Relaxed structures from a DFT study of these cases:
- Mo(CO)6 adsorbed on a full inhibitor layer of trimethylamine (bound by NMe3 → C3H8N* + ½ H2; 3.3 per nm²) on bare Mo(110)
- the reaction Mo(CO)6 → Mo(CO)5* + CO* at a full inhibitor layer of trimethylamine (bound by NMe3 → C3H8N* + ½ H2; 3.3 per nm²) on bare Mo(110)
- the reaction Mo(CO)6 → Mo(CO)6* (between the inhibitors) at a full inhibitor layer of trimethylamine (bound by NMe3 → C3H8N* + ½ H2; 3.3 per nm²) on bare Mo(110)
- Mo(CO)6 adsorbed on a full inhibitor layer of trimethylamine (bound by NMe3 → C3H8N* + ½ H2; 3.3 per nm²), less one molecule per cell, on bare Mo(110)
- the reaction Mo(CO)6 → Mo(CO)5* + CO* at a full inhibitor layer of trimethylamine (bound by NMe3 → C3H8N* + ½ H2; 3.3 per nm²), less one molecule per cell, on bare Mo(110)

They can include metastable forms and reference structures, such as a clean host or a free molecule. Learned potentials proposed many of the starting structures, and made any amorphous part.

A slab (C21H40Mo89N5O6), relaxed in r2SCAN+rVV10 with the first 44 atoms held:
161
Lattice="12.9631 0 0 -6.1003 11.8623 0 0 0 30" pbc="T T F"
Mo 6.482 0 6
Mo 9.15 0.539 6
Mo 11.819 1.078 6
Mo 1.525 1.618 6
Mo 4.194 2.157 6
Mo 6.863 2.696 6
Mo 9.532 3.235 6
Mo -0.762 3.774 6
Mo 1.906 4.314 6
Mo 4.575 4.853 6
Mo 7.244 5.392 6
Mo -3.05 5.931 6
Mo -0.381 6.47 6
Mo 2.288 7.01 6
Mo 4.957 7.549 6
Mo 7.625 8.088 6
Mo -2.669 8.627 6
Mo 0 9.166 6
Mo 2.669 9.706 6
Mo 5.338 10.245 6
Mo -4.957 10.784 6
Mo -2.288 11.323 6
Mo 0 0 8.223
Mo 2.669 0.539 8.223
Mo 5.338 1.078 8.223
Mo 8.007 1.618 8.223
Mo 10.676 2.157 8.223
Mo 0.381 2.696 8.223
Mo 3.05 3.235 8.223
Mo 5.719 3.774 8.223
Mo 8.388 4.314 8.223
Mo -1.906 4.853 8.223
Mo 0.763 5.392 8.223
Mo 3.431 5.931 8.223
Mo 6.1 6.47 8.223
Mo 8.769 7.01 8.223
Mo -1.525 7.549 8.223
Mo 1.144 8.088 8.223
Mo 3.813 8.627 8.223
Mo 6.482 9.166 8.223
Mo -3.813 9.706 8.223
Mo -1.144 10.245 8.223
Mo 1.525 10.784 8.223
Mo 4.194 11.323 8.223
Mo 9.138 0.545 10.436
Mo 4.21 2.169 10.448
Mo 9.542 3.231 10.441
Mo -0.375 6.47 10.435
Mo 2.283 7.006 10.444
Mo 4.959 7.565 10.444
Mo 6.477 0 10.455
Mo 11.821 1.08 10.482
Mo 1.526 1.622 10.467
Mo 6.863 2.714 10.46
Mo -0.759 3.777 10.469
Mo 1.903 4.301 10.455
Mo 4.582 4.855 10.466
Mo 7.244 5.396 10.467
Mo -3.048 5.931 10.477
Mo 7.636 8.082 10.469
Mo -2.663 8.638 10.466
Mo 0.003 9.172 10.474
Mo 2.684 9.713 10.453
Mo 5.345 10.25 10.464
Mo -4.965 10.786 10.459
Mo -2.289 11.326 10.468
Mo 2.658 0.504 12.579
Mo 5.375 1.072 12.59
Mo 8.045 1.665 12.559
Mo 10.65 2.159 12.562
Mo 3.028 3.247 12.597
Mo 8.378 4.345 12.603
Mo -1.935 4.838 12.575
Mo 0.795 5.369 12.594
Mo 3.452 5.972 12.558
Mo 6.122 6.483 12.612
Mo -1.488 7.557 12.594
Mo 1.13 8.055 12.585
Mo 3.781 8.599 12.559
Mo 6.429 9.165 12.613
Mo -3.748 9.704 12.597
Mo 1.548 10.824 12.606
Mo -6.079 11.831 12.627
Mo 5.696 3.763 12.738
Mo 8.818 7.06 12.734
Mo -1.077 10.289 12.739
Mo 4.151 11.298 12.695
Mo 0.356 2.683 12.762
C 1.463 3.846 14.369
C 6.774 4.925 14.374
C -3.068 8.135 14.369
C -0.009 11.393 14.382
C 6.115 10.759 14.48
H 6.256 9.656 14.647
H 5.831 0.573 14.696
H 2.52 3.633 14.679
H 7.821 4.749 14.718
H 1.267 4.893 14.714
H 6.53 5.966 14.705
H -1.992 7.989 14.654
H -3.313 9.17 14.71
H 1.061 11.269 14.707
N 4.694 11.029 14.887
N 5.864 3.964 15.03
H 11.192 1.2 15.146
N 0.554 2.909 15.066
N 9.06 7.152 15.085
H 4.209 8.985 15.095
N -0.875 10.431 15.095
H 4.342 5.386 15.242
H -2.322 5.798 15.161
H 6.804 11.2 15.223
H 2.025 1.441 15.275
H 7.376 2.533 15.267
H -0.889 4.392 15.267
H 0.665 9.024 15.256
H -2.397 11.837 15.351
H 7.53 8.523 15.461
C 10.698 0.39 15.689
C 4.115 9.923 15.658
H 9.649 0.649 15.835
C 4.837 4.619 15.841
C -3.096 6.182 15.826
H 3.058 10.118 15.843
C 1.265 1.931 15.889
C 6.57 2.981 15.853
C -0.432 3.617 15.882
O 2.27 6.937 15.906
C -0.105 9.472 15.889
C -1.861 11.096 15.947
C 8.103 7.773 16
H 5.869 2.203 16.16
H -1.205 2.929 16.223
H 4.103 3.877 16.161
H 9.243 5.354 16.165
H 0.562 1.181 16.252
H -0.761 8.682 16.26
H -2.575 10.364 16.331
H 7.42 7.017 16.39
H 4.65 9.812 16.615
H 11.185 0.247 16.667
H 1.742 2.424 16.749
H 6.99 3.461 16.749
H 5.29 5.084 16.731
H -2.624 6.658 16.7
H 0.365 9.978 16.747
H 0.055 4.08 16.754
H 8.625 8.242 16.847
H -1.367 11.589 16.798
C 2.435 7.197 17.008
O 5.834 7.753 18.597
O 2.446 10.694 18.661
C 4.704 7.668 18.76
C 2.524 9.559 18.788
Mo 2.672 7.523 19.014
C 2.842 5.485 19.205
O -0.515 7.352 19.215
C 0.628 7.41 19.174
O 2.944 4.347 19.272
C 2.863 7.738 21.053
O 2.962 7.846 22.186

A slab (C21H40Mo89N5O6), relaxed in r2SCAN+rVV10 with the first 44 atoms held:
161
Lattice="12.9631 0 0 -6.1003 11.8623 0 0 0 30" pbc="T T F"
Mo 6.482 0 6
Mo 9.15 0.539 6
Mo 11.819 1.078 6
Mo 1.525 1.618 6
Mo 4.194 2.157 6
Mo 6.863 2.696 6
Mo 9.532 3.235 6
Mo -0.762 3.774 6
Mo 1.906 4.314 6
Mo 4.575 4.853 6
Mo 7.244 5.392 6
Mo -3.05 5.931 6
Mo -0.381 6.47 6
Mo 2.288 7.01 6
Mo 4.957 7.549 6
Mo 7.625 8.088 6
Mo -2.669 8.627 6
Mo 0 9.166 6
Mo 2.669 9.706 6
Mo 5.338 10.245 6
Mo -4.957 10.784 6
Mo -2.288 11.323 6
Mo 0 0 8.223
Mo 2.669 0.539 8.223
Mo 5.338 1.078 8.223
Mo 8.007 1.618 8.223
Mo 10.676 2.157 8.223
Mo 0.381 2.696 8.223
Mo 3.05 3.235 8.223
Mo 5.719 3.774 8.223
Mo 8.388 4.314 8.223
Mo -1.906 4.853 8.223
Mo 0.763 5.392 8.223
Mo 3.431 5.931 8.223
Mo 6.1 6.47 8.223
Mo 8.769 7.01 8.223
Mo -1.525 7.549 8.223
Mo 1.144 8.088 8.223
Mo 3.813 8.627 8.223
Mo 6.482 9.166 8.223
Mo -3.813 9.706 8.223
Mo -1.144 10.245 8.223
Mo 1.525 10.784 8.223
Mo 4.194 11.323 8.223
Mo 9.138 0.545 10.435
Mo 4.21 2.169 10.448
Mo 9.542 3.231 10.442
Mo -0.374 6.47 10.436
Mo 2.283 7.006 10.444
Mo 4.958 7.565 10.444
Mo 6.477 0 10.455
Mo 11.821 1.08 10.481
Mo 1.526 1.622 10.467
Mo 6.864 2.713 10.46
Mo -0.759 3.777 10.469
Mo 1.904 4.301 10.456
Mo 4.583 4.855 10.465
Mo 7.244 5.396 10.467
Mo -3.048 5.931 10.478
Mo 7.637 8.082 10.469
Mo -2.663 8.638 10.465
Mo 0.002 9.172 10.473
Mo 2.684 9.713 10.454
Mo 5.345 10.25 10.464
Mo -4.965 10.787 10.459
Mo -2.289 11.326 10.468
Mo 2.659 0.503 12.579
Mo 5.375 1.072 12.59
Mo 8.044 1.665 12.559
Mo 10.65 2.159 12.562
Mo 3.028 3.247 12.597
Mo 8.377 4.345 12.603
Mo -1.935 4.838 12.575
Mo 0.797 5.37 12.597
Mo 3.452 5.973 12.56
Mo 6.123 6.485 12.612
Mo -1.487 7.557 12.594
Mo 1.13 8.054 12.587
Mo 3.78 8.598 12.561
Mo 6.43 9.165 12.612
Mo -3.748 9.703 12.597
Mo 1.548 10.824 12.606
Mo -6.078 11.83 12.626
Mo 5.695 3.764 12.737
Mo 8.818 7.06 12.734
Mo -1.076 10.289 12.739
Mo 4.152 11.298 12.692
Mo 0.355 2.684 12.76
C 1.463 3.844 14.369
C 6.771 4.928 14.373
C -3.066 8.133 14.369
C -0.008 11.392 14.383
C 6.117 10.757 14.478
H 6.258 9.653 14.645
H 5.832 0.571 14.698
H 2.519 3.627 14.678
H 7.816 4.747 14.72
H 1.27 4.89 14.716
H 6.532 5.972 14.701
H -1.99 7.985 14.655
H -3.309 9.169 14.71
H 1.062 11.269 14.707
N 4.694 11.025 14.881
N 5.854 3.974 15.029
H 11.189 1.195 15.148
N 0.551 2.908 15.063
N 9.058 7.153 15.086
H 4.214 8.978 15.083
N -0.874 10.429 15.095
H 4.337 5.405 15.229
H -2.334 5.787 15.158
H 6.802 11.197 15.224
H 2.017 1.435 15.274
H 7.356 2.534 15.276
H -0.885 4.398 15.266
H 0.668 9.023 15.254
H -2.396 11.833 15.352
H 7.544 8.541 15.467
C 4.113 9.916 15.646
C 10.695 0.384 15.688
H 9.645 0.641 15.832
C 4.828 4.638 15.833
C -3.102 6.18 15.826
H 3.054 10.107 15.823
C 1.258 1.927 15.887
C 6.551 2.99 15.857
C -0.435 3.617 15.879
C -0.103 9.47 15.887
C -1.86 11.093 15.948
O 2.23 6.885 16.04
C 8.105 7.779 16.002
H 0.552 1.179 16.249
H 5.844 2.217 16.165
H -1.214 2.932 16.212
H 4.089 3.902 16.155
H 9.232 5.357 16.17
H -0.758 8.679 16.257
H -2.572 10.36 16.332
H 7.411 7.029 16.384
H 4.642 9.805 16.606
H 11.179 0.237 16.667
H 1.735 2.419 16.748
H 5.28 5.107 16.722
H -2.623 6.654 16.696
H 0.366 9.974 16.747
H 6.972 3.47 16.753
H 0.051 4.072 16.755
H -1.365 11.585 16.799
H 8.63 8.234 16.855
C 2.384 7.26 17.109
O 2.489 10.918 18.535
O 5.793 7.826 18.59
C 2.546 9.789 18.716
C 4.665 7.808 18.785
Mo 2.634 7.769 19.08
O -0.554 7.751 19.322
C 0.588 7.753 19.268
C 2.724 5.752 19.455
O 2.778 4.622 19.628
C 2.877 8.157 21.086
O 3.012 8.368 22.201

A slab (C21H40Mo89N5O6), relaxed in r2SCAN+rVV10 with the first 44 atoms held:
161
Lattice="12.9631 0 0 -6.1003 11.8623 0 0 0 30" pbc="T T F"
Mo 6.482 0 6
Mo 9.15 0.539 6
Mo 11.819 1.078 6
Mo 1.525 1.618 6
Mo 4.194 2.157 6
Mo 6.863 2.696 6
Mo 9.532 3.235 6
Mo -0.762 3.774 6
Mo 1.906 4.314 6
Mo 4.575 4.853 6
Mo 7.244 5.392 6
Mo -3.05 5.931 6
Mo -0.381 6.47 6
Mo 2.288 7.01 6
Mo 4.957 7.549 6
Mo 7.625 8.088 6
Mo -2.669 8.627 6
Mo 0 9.166 6
Mo 2.669 9.706 6
Mo 5.338 10.245 6
Mo -4.957 10.784 6
Mo -2.288 11.323 6
Mo 0 0 8.223
Mo 2.669 0.539 8.223
Mo 5.338 1.078 8.223
Mo 8.007 1.618 8.223
Mo 10.676 2.157 8.223
Mo 0.381 2.696 8.223
Mo 3.05 3.235 8.223
Mo 5.719 3.774 8.223
Mo 8.388 4.314 8.223
Mo -1.906 4.853 8.223
Mo 0.763 5.392 8.223
Mo 3.431 5.931 8.223
Mo 6.1 6.47 8.223
Mo 8.769 7.01 8.223
Mo -1.525 7.549 8.223
Mo 1.144 8.088 8.223
Mo 3.813 8.627 8.223
Mo 6.482 9.166 8.223
Mo -3.813 9.706 8.223
Mo -1.144 10.245 8.223
Mo 1.525 10.784 8.223
Mo 4.194 11.323 8.223
Mo 4.195 2.162 10.445
Mo 9.542 3.259 10.433
Mo 4.583 4.819 10.441
Mo 2.313 6.986 10.424
Mo 4.938 7.534 10.435
Mo 5.352 10.24 10.417
Mo -4.956 10.797 10.431
Mo 0.368 11.855 10.437
Mo 9.146 0.541 10.451
Mo 11.817 1.082 10.481
Mo 1.51 1.618 10.47
Mo 6.864 2.695 10.462
Mo -0.766 3.781 10.468
Mo 1.92 4.284 10.456
Mo 7.233 5.402 10.478
Mo 9.903 5.936 10.484
Mo -0.381 6.478 10.475
Mo 7.635 8.088 10.47
Mo -2.663 8.626 10.501
Mo 0.006 9.179 10.468
Mo 2.674 9.724 10.459
Mo -2.294 11.322 10.463
Mo 2.673 0.458 12.548
Mo 8.004 1.668 12.521
Mo 10.652 2.244 12.545
Mo 6.455 9.169 12.516
Mo 12.907 0.029 12.584
Mo 5.363 1.003 12.591
Mo 3.052 3.217 12.622
Mo 8.333 4.365 12.595
Mo 0.715 5.369 12.61
Mo 6.104 6.45 12.555
Mo -1.584 7.554 12.6
Mo 3.908 8.695 12.621
Mo -3.829 9.716 12.604
Mo 1.522 10.843 12.591
Mo 5.66 3.734 12.716
Mo -1.973 4.825 12.72
Mo 3.338 5.954 12.682
Mo 1.23 8.122 12.655
Mo 4.168 11.354 12.748
Mo 0.491 2.629 12.81
Mo 8.731 7.139 12.837
Mo -1.054 10.26 12.77
C -0.021 8.404 14.116
C 3.227 7.354 14.24
C 6.743 4.845 14.333
C -0.407 5.325 14.323
H 6.098 0.87 14.356
C 0.075 11.565 14.446
O -1.157 8.858 14.494
H 1.22 11.413 14.471
C 1.8 2.984 14.614
H 7.828 4.724 14.616
C 5.602 11.346 14.581
H 11.113 1.992 14.687
H 6.458 5.844 14.705
O 3.951 8.313 14.704
C -3.85 8.429 14.661
H 2.875 2.758 14.81
N 10.371 0.011 14.912
H 12.476 0.197 14.883
H 2.258 0.391 14.911
O -1.478 4.933 14.858
H 6.439 8.592 14.942
H -4.21 9.463 14.861
N 5.933 3.824 15.008
H 1.595 3.963 15.033
H 9.355 1.842 15.076
H 7.523 2.476 15.111
H 5.74 10.4 15.097
N 0.924 1.998 15.234
N 8.178 7.428 15.154
H -2.899 8.309 15.163
C 10.345 1.429 15.258
Mo 1.279 6.682 15.274
H 4.318 5.122 15.359
C 1.655 0.832 15.713
H 4.271 0.847 15.708
C 6.958 8.015 15.709
H 3.464 10.079 15.667
C 6.749 2.877 15.769
H 9.702 6.106 15.764
N -0.257 11.383 15.818
C 4.921 4.394 15.902
H 6.261 7.247 16.046
H 1.124 9.848 16.028
H -2.327 11.033 16.015
C 3.575 11.118 15.962
H 0.977 0.057 16.075
H 6.132 2.06 16.139
H -0.431 3.39 16.083
H 2.598 11.571 16.122
C 8.808 6.573 16.173
C -1.56 11.794 16.237
H 10.599 1.579 16.313
H 4.271 3.6 16.264
C 0.196 2.556 16.388
C -0.278 6.92 16.447
H 2.314 1.131 16.537
H 8.102 5.803 16.483
H 7.228 3.381 16.62
C 1.953 5.387 16.577
C 2.169 7.799 16.633
H 7.204 8.667 16.56
C 0.329 10.319 16.597
H -0.421 1.77 16.82
H 5.398 4.875 16.768
H -0.409 9.548 16.833
H 4.147 11.176 16.898
H 9.086 7.17 17.049
H 0.905 2.895 17.149
O -1.173 7.091 17.158
H 4.541 0.123 17.314
O 2.364 4.764 17.474
O 2.68 8.344 17.518
H 0.74 10.704 17.537

A slab (C21H40Mo89N5O6), relaxed in r2SCAN+rVV10 with the first 44 atoms held:
161
Lattice="12.9631 0 0 -6.1003 11.8623 0 0 0 30" pbc="T T F"
Mo 6.482 0 6
Mo 9.15 0.539 6
Mo 11.819 1.078 6
Mo 1.525 1.618 6
Mo 4.194 2.157 6
Mo 6.863 2.696 6
Mo 9.532 3.235 6
Mo -0.762 3.774 6
Mo 1.906 4.314 6
Mo 4.575 4.853 6
Mo 7.244 5.392 6
Mo -3.05 5.931 6
Mo -0.381 6.47 6
Mo 2.288 7.01 6
Mo 4.957 7.549 6
Mo 7.625 8.088 6
Mo -2.669 8.627 6
Mo 0 9.166 6
Mo 2.669 9.706 6
Mo 5.338 10.245 6
Mo -4.957 10.784 6
Mo -2.288 11.323 6
Mo 0 0 8.223
Mo 2.669 0.539 8.223
Mo 5.338 1.078 8.223
Mo 8.007 1.618 8.223
Mo 10.676 2.157 8.223
Mo 0.381 2.696 8.223
Mo 3.05 3.235 8.223
Mo 5.719 3.774 8.223
Mo 8.388 4.314 8.223
Mo -1.906 4.853 8.223
Mo 0.763 5.392 8.223
Mo 3.431 5.931 8.223
Mo 6.1 6.47 8.223
Mo 8.769 7.01 8.223
Mo -1.525 7.549 8.223
Mo 1.144 8.088 8.223
Mo 3.813 8.627 8.223
Mo 6.482 9.166 8.223
Mo -3.813 9.706 8.223
Mo -1.144 10.245 8.223
Mo 1.525 10.784 8.223
Mo 4.194 11.323 8.223
Mo 9.144 0.542 10.438
Mo 4.204 2.18 10.442
Mo 9.546 3.242 10.44
Mo 4.594 4.84 10.45
Mo 2.276 6.985 10.402
Mo 5.339 10.242 10.444
Mo 0.376 11.86 10.448
Mo 11.827 1.088 10.475
Mo 1.523 1.63 10.463
Mo 6.866 2.705 10.467
Mo -0.75 3.768 10.465
Mo 1.925 4.29 10.46
Mo 7.233 5.41 10.478
Mo 9.909 5.928 10.483
Mo -0.393 6.457 10.463
Mo 4.935 7.548 10.465
Mo 7.634 8.086 10.468
Mo -2.658 8.63 10.485
Mo -0.009 9.187 10.459
Mo 2.676 9.703 10.45
Mo -4.956 10.781 10.456
Mo -2.289 11.335 10.454
Mo 2.705 0.461 12.559
Mo 5.379 1.011 12.598
Mo 8.048 1.677 12.554
Mo 10.68 2.189 12.558
Mo 3.062 3.22 12.621
Mo 8.353 4.365 12.596
Mo 0.724 5.414 12.622
Mo 6.1 6.485 12.601
Mo -1.571 7.538 12.571
Mo 1.109 8.15 12.625
Mo 3.777 8.636 12.581
Mo 6.403 9.206 12.588
Mo -3.736 9.694 12.606
Mo 1.553 10.833 12.603
Mo -6.071 11.852 12.577
Mo 5.707 3.732 12.738
Mo -1.966 4.765 12.705
Mo 3.372 5.974 12.698
Mo 4.136 11.314 12.657
Mo 0.486 2.617 12.805
Mo 8.746 7.087 12.763
Mo -1.077 10.29 12.773
H 6.396 1.212 14.218
C -0.018 8.773 14.166
C -0.45 5.474 14.275
C 4.2 6.821 14.302
C 6.376 0.028 14.415
C 6.787 4.861 14.372
C 5.951 10.87 14.388
H 1.404 11.643 14.448
C -3.225 8.051 14.499
C 1.793 3.095 14.596
H 7.888 4.765 14.582
H 6.011 9.79 14.652
H 2.86 2.85 14.811
O -1.502 5.083 14.833
H 6.519 5.829 14.824
H -3.242 9.13 14.775
O -0.89 9.421 14.797
N 4.588 11.288 14.827
H 11.272 1.451 14.937
H -2.272 7.676 14.888
H 2.12 0.444 15.024
N 6.099 3.753 15.048
H 1.608 4.091 14.979
H 6.7 11.364 15.024
N 8.625 7.336 15.12
N 0.889 2.152 15.239
H 7.895 2.662 15.172
Mo 1.203 6.907 15.203
H 7.641 9.167 15.204
H 3.877 9.35 15.241
O 4.715 7.184 15.321
H 4.268 4.72 15.389
C 10.688 0.72 15.509
H 4.328 1.082 15.49
H 9.661 1.07 15.614
H 9.63 5.548 15.642
C 3.997 10.308 15.738
N -0.12 11.733 15.745
C 1.595 1.007 15.805
C 7.052 2.939 15.815
C 7.732 8.272 15.813
C 5.016 4.17 15.947
H -0.448 3.626 15.964
H 6.75 7.828 15.974
H -2.158 11.289 15.998
C 4.654 0.256 16.125
C 9.022 6.315 16.107
H 1.171 10.139 16.086
H 3.027 10.664 16.06
H 6.566 2.041 16.191
H 0.895 0.331 16.298
C 0.145 2.801 16.34
H 4.556 3.28 16.376
C 1.995 5.609 16.434
H 11.133 0.613 16.507
H 8.117 5.875 16.527
C -0.222 7.092 16.488
C 2.131 8.005 16.54
H 2.316 1.355 16.556
H 4.64 10.173 16.618
H 7.438 3.522 16.661
C 0.586 10.859 16.651
H -0.511 2.073 16.808
H 5.399 4.799 16.759
H 8.176 8.551 16.778
H -3.37 6.782 16.913
H 0.848 3.17 17.093
H 4.644 0.576 17.172
H -0.126 10.284 17.245
O 2.477 4.982 17.29
O -1.059 7.232 17.28
H 1.243 11.416 17.333
O 2.612 8.505 17.472

A slab (C18H32Mo89N4O6), relaxed in r2SCAN+rVV10 with the first 44 atoms held:
149
Lattice="12.9631 0 0 -6.1003 11.8623 0 0 0 27.5" pbc="T T F"
Mo 6.482 0 6
Mo 9.15 0.539 6
Mo 11.819 1.078 6
Mo 1.525 1.618 6
Mo 4.194 2.157 6
Mo 6.863 2.696 6
Mo 9.532 3.235 6
Mo -0.762 3.774 6
Mo 1.906 4.314 6
Mo 4.575 4.853 6
Mo 7.244 5.392 6
Mo -3.05 5.931 6
Mo -0.381 6.47 6
Mo 2.288 7.01 6
Mo 4.957 7.549 6
Mo 7.625 8.088 6
Mo -2.669 8.627 6
Mo 0 9.166 6
Mo 2.669 9.706 6
Mo 5.338 10.245 6
Mo -4.957 10.784 6
Mo -2.288 11.323 6
Mo 0 0 8.223
Mo 2.669 0.539 8.223
Mo 5.338 1.078 8.223
Mo 8.007 1.618 8.223
Mo 10.676 2.157 8.223
Mo 0.381 2.696 8.223
Mo 3.05 3.235 8.223
Mo 5.719 3.774 8.223
Mo 8.388 4.314 8.223
Mo -1.906 4.853 8.223
Mo 0.763 5.392 8.223
Mo 3.431 5.931 8.223
Mo 6.1 6.47 8.223
Mo 8.769 7.01 8.223
Mo -1.525 7.549 8.223
Mo 1.144 8.088 8.223
Mo 3.813 8.627 8.223
Mo 6.482 9.166 8.223
Mo -3.813 9.706 8.223
Mo -1.144 10.245 8.223
Mo 1.525 10.784 8.223
Mo 4.194 11.323 8.223
Mo 9.137 0.54 10.442
Mo 9.545 3.233 10.447
Mo 2.284 7.007 10.448
Mo -2.286 11.332 10.449
Mo 11.818 1.079 10.481
Mo 1.527 1.623 10.463
Mo 4.213 2.171 10.457
Mo 6.865 2.712 10.468
Mo -0.755 3.779 10.47
Mo 1.904 4.302 10.461
Mo 4.586 4.854 10.466
Mo 7.245 5.395 10.474
Mo 9.915 5.916 10.462
Mo -0.385 6.476 10.45
Mo 4.957 7.564 10.452
Mo 7.623 8.076 10.452
Mo -2.665 8.634 10.461
Mo 0.007 9.178 10.454
Mo 2.681 9.715 10.461
Mo 5.342 10.248 10.468
Mo -4.963 10.776 10.464
Mo 0.375 11.859 10.461
Mo -3.797 9.722 12.546
Mo 2.65 0.521 12.567
Mo 5.366 1.046 12.597
Mo 8.034 1.65 12.564
Mo 10.645 2.167 12.557
Mo 3.031 3.245 12.604
Mo 8.379 4.35 12.613
Mo -1.932 4.852 12.591
Mo 0.808 5.375 12.612
Mo 3.463 5.961 12.573
Mo 6.118 6.474 12.62
Mo -1.482 7.519 12.553
Mo 1.148 8.046 12.579
Mo 3.786 8.592 12.571
Mo 6.445 9.17 12.631
Mo 1.533 10.815 12.617
Mo -6.085 11.838 12.622
Mo 5.71 3.749 12.747
Mo 8.819 7.09 12.687
Mo -1.13 10.221 12.713
Mo 4.147 11.287 12.706
Mo 0.348 2.694 12.759
C 1.427 3.867 14.382
C 6.801 4.902 14.408
C -0.104 11.271 14.433
C 6.128 10.748 14.483
H 2.468 3.622 14.71
H 1.261 4.922 14.724
H 6.33 9.662 14.712
H 5.689 0.413 14.793
H 7.853 4.746 14.756
H 6.52 5.92 14.774
H 0.939 11.117 14.8
O 8.81 7.231 14.901
N 4.704 11.016 14.888
N 5.912 3.885 15.011
N -1.011 10.233 14.962
H 11.198 1.191 15.137
N 0.475 2.956 15.051
H 4.233 8.969 15.128
H 7.455 2.47 15.187
H -0.959 4.482 15.201
H 0.563 8.859 15.156
H 6.81 11.264 15.178
H -2.57 11.602 15.244
H 1.906 1.459 15.337
H 4.367 5.274 15.323
C 10.705 0.383 15.684
C -0.332 9.167 15.702
C 4.126 9.917 15.67
H 9.655 0.641 15.823
C 6.642 2.882 15.792
C -0.537 3.687 15.823
H -0.998 8.305 15.783
H -2.884 9.966 15.847
H 3.065 10.104 15.839
C -2.126 10.748 15.758
C 1.138 1.976 15.914
C 4.861 4.457 15.855
C 8.623 7.371 16.037
H 5.955 2.081 16.07
H -1.337 3.013 16.123
H 4.131 3.68 16.084
H 0.41 1.25 16.27
H 4.646 9.829 16.634
H 11.189 0.247 16.663
H 7.058 3.334 16.702
H -0.08 4.133 16.717
H -0.054 9.514 16.707
H 1.596 2.476 16.781
H 5.29 4.835 16.792
H -1.784 11.045 16.761
O 5.101 7.346 17.641
C 6.235 7.443 17.747
O -5.012 10.818 17.659
C -4.907 9.683 17.769
Mo 8.259 7.66 18.037
C 8.498 5.642 18.347
C -2.709 7.94 18.434
O 8.645 4.522 18.527
O -1.609 8.113 18.692
C 7.874 7.924 20.032
O 7.658 8.074 21.147
